Relaxed structures from a DFT study of these cases:
- Nb on Si's site in NbSi2 (P6222)
- interstitial Si in NbSi2 (P6222)
- interstitial Nb in NbSi2 (P6222)
- Si on Nb's site in NbSi2 (P6222)
- Nb vacancy in NbSi2 (P6222)
- Si vacancy in NbSi2 (P6222)

They can include metastable forms and reference structures, such as a clean host or a free molecule. Learned potentials proposed many of the starting structures, and made any amorphous part.

A periodic cell (Nb55Si107), relaxed in r2SCAN:
162
Lattice="0 0 13.1637 14.3827 0 0 7.1914 12.4558 0" pbc="T T T"
Nb 3.637 2.065 0.985
Si 15.607 3.508 1.041
Si 1.171 0.707 1.104
Si 5.944 0.651 1.085
Si 10.73 0.658 1.097
Nb 8.393 2.076 1.096
Nb 13.17 2.071 1.091
Si 6.052 3.491 1.09
Si 10.84 3.493 1.097
Si 3.525 4.783 1.121
Si 8.329 4.81 1.095
Si 13.115 4.809 1.073
Nb 5.99 6.226 1.099
Nb 10.782 6.228 1.096
Nb 15.584 6.243 1.087
Si 8.444 7.645 1.098
Si 13.239 7.646 1.093
Si 18.042 7.654 1.097
Si 5.937 8.963 1.1
Si 10.729 8.963 1.094
Si 15.524 8.967 1.096
Nb 8.383 10.379 1.095
Nb 13.189 10.377 1.095
Nb 17.981 10.385 1.1
Si 10.859 11.795 1.074
Si 15.642 11.798 1.097
Si 20.433 11.799 1.097
Nb 7.187 0.006 3.29
Nb 11.989 0.006 3.293
Si 4.783 1.326 3.265
Si 9.588 1.319 3.291
Si 14.393 1.326 3.317
Nb 2.396 2.697 3.291
Si 7.193 2.833 3.29
Si 11.983 2.833 3.292
Nb 4.822 4.167 3.324
Nb 9.588 4.154 3.291
Nb 14.355 4.167 3.258
Si 7.19 5.466 3.295
Si 11.986 5.466 3.288
Si 16.779 5.494 3.291
Si 4.796 6.992 3.295
Si 9.588 6.986 3.291
Si 14.38 6.992 3.287
Nb 7.191 8.308 3.294
Nb 11.986 8.308 3.289
Nb 16.779 8.299 3.291
Si 9.588 9.618 3.291
Si 14.383 9.623 3.292
Si 19.176 9.623 3.291
Si 7.181 11.137 3.293
Si 11.995 11.137 3.29
Si 16.779 11.144 3.291
Nb 9.588 12.393 3.291
Si 3.622 0.707 5.479
Si 8.447 0.658 5.486
Si 13.232 0.651 5.497
Nb 6.006 2.071 5.491
Nb 10.783 2.076 5.486
Si 3.569 3.508 5.541
Si 8.336 3.492 5.486
Si 13.124 3.491 5.492
Si 6.061 4.809 5.51
Si 10.847 4.81 5.487
Si 15.651 4.783 5.462
Nb 8.394 6.228 5.486
Nb 13.186 6.226 5.484
Nb 17.975 6.242 5.496
Si 5.937 7.646 5.489
Si 10.732 7.645 5.485
Si 15.517 7.654 5.485
Si 8.447 8.963 5.489
Si 13.239 8.963 5.483
Si 18.035 8.967 5.487
Nb 10.793 10.379 5.488
Nb 15.578 10.385 5.483
Nb 20.37 10.377 5.488
Si 8.317 11.795 5.508
Si 13.125 11.799 5.486
Si 17.916 11.798 5.486
Nb 15.539 2.065 5.598
Si 1.133 0.639 7.717
Si 5.929 0.654 7.678
Si 10.728 0.659 7.682
Nb 3.596 2.071 7.706
Nb 8.389 2.074 7.678
Nb 13.182 2.074 7.691
Si 6.056 3.487 7.686
Si 10.848 3.491 7.681
Si 15.65 3.515 7.713
Si 3.533 4.817 7.687
Si 8.333 4.809 7.68
Si 13.124 4.811 7.679
Nb 5.992 6.228 7.686
Nb 10.786 6.227 7.68
Nb 15.585 6.234 7.673
Si 8.448 7.641 7.681
Si 13.242 7.643 7.676
Si 18.037 7.653 7.684
Si 5.936 8.963 7.684
Si 10.727 8.962 7.679
Si 15.522 8.965 7.677
Nb 8.388 10.372 7.686
Nb 13.182 10.377 7.676
Nb 17.982 10.382 7.682
Si 10.845 11.799 7.675
Si 15.642 11.796 7.678
Si 20.43 11.791 7.692
Si 4.798 1.314 9.872
Si 9.588 1.316 9.873
Si 14.379 1.314 9.874
Si 2.397 2.847 9.873
Si 7.195 2.835 9.871
Si 11.981 2.835 9.875
Nb 4.798 4.161 9.868
Nb 9.588 4.153 9.873
Nb 14.378 4.161 9.878
Si 7.193 5.466 9.876
Si 11.983 5.466 9.871
Si 16.779 5.484 9.873
Si 4.791 6.989 9.881
Si 9.588 6.986 9.873
Si 14.385 6.989 9.866
Nb 7.19 8.3 9.876
Nb 11.986 8.3 9.87
Nb 16.779 8.307 9.873
Si 9.588 9.616 9.873
Si 14.382 9.62 9.87
Si 19.177 9.62 9.877
Si 7.192 11.135 9.882
Si 11.984 11.135 9.865
Si 16.779 11.139 9.873
Nb 9.588 12.445 9.873
Nb 14.386 12.452 9.867
Nb 19.173 12.452 9.879
Si 3.66 0.639 12.029
Nb 1.197 2.071 12.04
Si 3.526 3.515 12.033
Si 8.448 0.659 12.064
Si 13.247 0.654 12.068
Nb 5.994 2.074 12.055
Nb 10.787 2.074 12.069
Si 8.329 3.491 12.066
Si 13.12 3.487 12.06
Si 6.053 4.811 12.067
Si 10.843 4.809 12.066
Si 15.643 4.818 12.059
Nb 8.39 6.227 12.067
Nb 13.185 6.228 12.06
Nb 17.974 6.234 12.073
Si 5.934 7.643 12.07
Si 10.729 7.641 12.066
Si 15.522 7.653 12.062
Si 8.449 8.962 12.067
Si 13.24 8.963 12.062
Si 18.037 8.965 12.069
Nb 5.994 10.377 12.07
Nb 10.788 10.372 12.061
Nb 15.577 10.382 12.064
Si 8.331 11.799 12.072
Si 13.129 11.791 12.054
Si 17.917 11.796 12.068

A periodic cell (Nb53Si109), relaxed in r2SCAN:
162
Lattice="0 0 13.1637 14.3827 0 0 7.1914 12.4558 0" pbc="T T T"
Si 1.231 0.629 1.071
Si 5.948 0.661 1.095
Si 10.72 0.653 1.096
Nb 3.635 2.093 1.095
Nb 8.381 2.068 1.097
Si 13.837 2.452 1.095
Si 10.843 3.427 1.068
Si 6.069 3.494 1.097
Si 15.893 3.64 1.096
Si 8.353 4.8 1.089
Si 3.642 4.87 1.096
Si 13.146 4.904 1.12
Nb 6.016 6.241 1.096
Nb 10.803 6.194 1.097
Nb 15.616 6.253 1.097
Si 8.451 7.647 1.096
Si 13.257 7.649 1.092
Si 18.046 7.66 1.094
Si 5.936 8.986 1.102
Si 10.725 8.96 1.096
Si 15.532 8.972 1.097
Nb 8.369 10.41 1.094
Nb 13.182 10.379 1.096
Nb 17.967 10.376 1.094
Si 10.856 11.809 1.099
Si 15.648 11.802 1.096
Si 20.375 11.829 1.123
Nb 14.409 4.104 3.247
Nb 2.383 0.01 3.293
Si 4.799 1.313 3.296
Si 9.582 1.3 3.293
Si 14.31 1.32 3.288
Si 12.018 2.696 3.25
Si 2.442 2.824 3.313
Si 7.199 2.827 3.294
Nb 9.611 4.125 3.276
Nb 4.814 4.155 3.298
Si 12.005 5.44 3.3
Si 7.209 5.46 3.289
Si 16.801 5.466 3.289
Si 4.806 6.99 3.294
Si 9.593 6.975 3.289
Si 14.386 6.988 3.287
Nb 7.197 8.302 3.29
Nb 11.986 8.294 3.284
Nb 16.782 8.301 3.29
Si 9.587 9.624 3.289
Si 14.379 9.617 3.292
Si 19.175 9.621 3.294
Si 7.177 11.126 3.3
Si 11.979 11.14 3.292
Si 16.77 11.133 3.289
Nb 14.375 12.446 3.292
Nb 19.156 12.441 3.332
Si 13.225 0.647 5.511
Si 3.65 0.659 5.488
Si 8.44 0.652 5.485
Nb 1.196 2.074 5.477
Nb 5.994 2.075 5.486
Nb 10.778 2.07 5.49
Si 3.546 3.497 5.49
Si 8.339 3.491 5.479
Si 13.12 3.487 5.465
Si 6.06 4.811 5.488
Si 10.85 4.793 5.479
Si 15.634 4.802 5.474
Nb 3.595 6.228 5.484
Nb 8.399 6.223 5.482
Nb 13.183 6.222 5.48
Si 5.938 7.646 5.485
Si 10.734 7.644 5.481
Si 15.523 7.64 5.483
Si 8.449 8.959 5.487
Si 13.238 8.956 5.483
Si 18.034 8.96 5.487
Nb 5.994 10.373 5.494
Nb 10.78 10.383 5.482
Nb 15.575 10.373 5.484
Si 8.323 11.805 5.489
Si 13.121 11.796 5.488
Si 17.907 11.789 5.494
Si 1.134 0.666 7.683
Si 5.926 0.656 7.678
Si 10.721 0.654 7.678
Nb 3.59 2.078 7.68
Nb 8.384 2.074 7.675
Nb 13.185 2.077 7.678
Si 6.05 3.495 7.677
Si 10.846 3.489 7.675
Si 15.638 3.493 7.678
Si 3.533 4.808 7.678
Si 8.326 4.81 7.673
Si 13.129 4.801 7.672
Nb 5.991 6.228 7.678
Nb 10.785 6.225 7.674
Nb 15.58 6.223 7.675
Si 8.444 7.643 7.678
Si 13.24 7.642 7.676
Si 18.037 7.645 7.678
Si 5.931 8.959 7.682
Si 10.728 8.962 7.678
Si 15.517 8.957 7.677
Nb 8.386 10.38 7.681
Nb 13.178 10.377 7.678
Nb 17.974 10.377 7.68
Si 10.841 11.798 7.68
Si 15.635 11.795 7.677
Si 20.43 11.8 7.68
Si 11.967 2.826 9.844
Nb 2.391 0.001 9.875
Si 4.789 1.32 9.872
Si 9.574 1.31 9.861
Si 14.373 1.315 9.889
Si 2.386 2.835 9.882
Si 7.188 2.834 9.868
Nb 4.793 4.151 9.871
Nb 9.583 4.156 9.861
Nb 14.38 4.151 9.878
Si 7.192 5.471 9.87
Si 11.988 5.458 9.866
Si 16.786 5.475 9.865
Si 4.798 6.995 9.867
Si 9.585 6.99 9.868
Si 14.381 6.983 9.868
Nb 7.191 8.314 9.873
Nb 11.984 8.297 9.873
Nb 16.779 8.306 9.87
Si 9.589 9.626 9.874
Si 14.378 9.618 9.867
Si 19.177 9.629 9.876
Si 11.978 11.138 9.872
Si 16.77 11.135 9.87
Si 7.178 11.152 9.876
Nb 14.373 12.454 9.87
Nb 19.167 12.451 9.865
Nb 10.763 2.064 12.023
Si 15.652 4.854 12.043
Si 3.655 0.66 12.068
Si 8.438 0.653 12.066
Si 13.138 0.756 12.104
Nb 5.99 2.079 12.065
Nb 15.553 2.123 12.108
Si 13.092 3.428 12.067
Si 3.546 3.513 12.067
Si 8.331 3.492 12.061
Si 6.059 4.819 12.061
Si 10.827 4.805 12.055
Nb 3.608 6.244 12.057
Nb 8.39 6.233 12.065
Nb 13.185 6.211 12.062
Si 10.731 7.642 12.066
Si 5.935 7.665 12.066
Si 15.522 7.651 12.059
Si 8.44 8.972 12.066
Si 13.24 8.957 12.063
Si 18.033 8.973 12.061
Nb 10.779 10.385 12.071
Nb 15.569 10.378 12.064
Nb 20.363 10.413 12.079
Si 8.316 11.828 12.055
Si 13.121 11.795 12.063
Si 17.902 11.8 12.062
